Relaxed structures from a DFT study of gaseous HfCpH; name: (cyclopentadienyl)hydridohafnium

They can include metastable forms and fragments. An ion may have rearranged or come apart. Learned potentials proposed many of the starting structures.

The cation of HfCpH (5 C, 6 H and 1 Hf atoms, charge +1, doublet), relaxed in ωB97X-D3(BJ):
12
pbc="F F F"
Hf 1.661 0.358 -0.201
C -0.473 -0.446 -0.912
C -0.66 0.902 -0.505
C -0.436 0.97 0.891
C -0.098 -0.324 1.347
C -0.11 -1.201 0.236
H -0.589 -0.829 -1.914
H -0.94 1.727 -1.144
H -0.498 1.864 1.498
H 0.144 -0.598 2.366
H 0.1 -2.261 0.26
H 1.898 -0.161 -1.922

The anion of HfCpH (5 C, 6 H and 1 Hf atoms, charge -1, doublet), relaxed in ωB97X-D3(BJ):
12
pbc="F F F"
Hf -1.203 0.926 -0.766
C -0.437 -1.107 0.6
C 0.318 -1.179 -0.583
C 1.147 -0.043 -0.654
C 0.911 0.749 0.502
C -0.079 0.083 1.284
H -1.182 -1.823 0.918
H 0.229 -1.945 -1.341
H 1.837 0.185 -1.453
H 1.435 1.654 0.771
H -0.45 0.397 2.248
H -2.525 2.104 -1.524
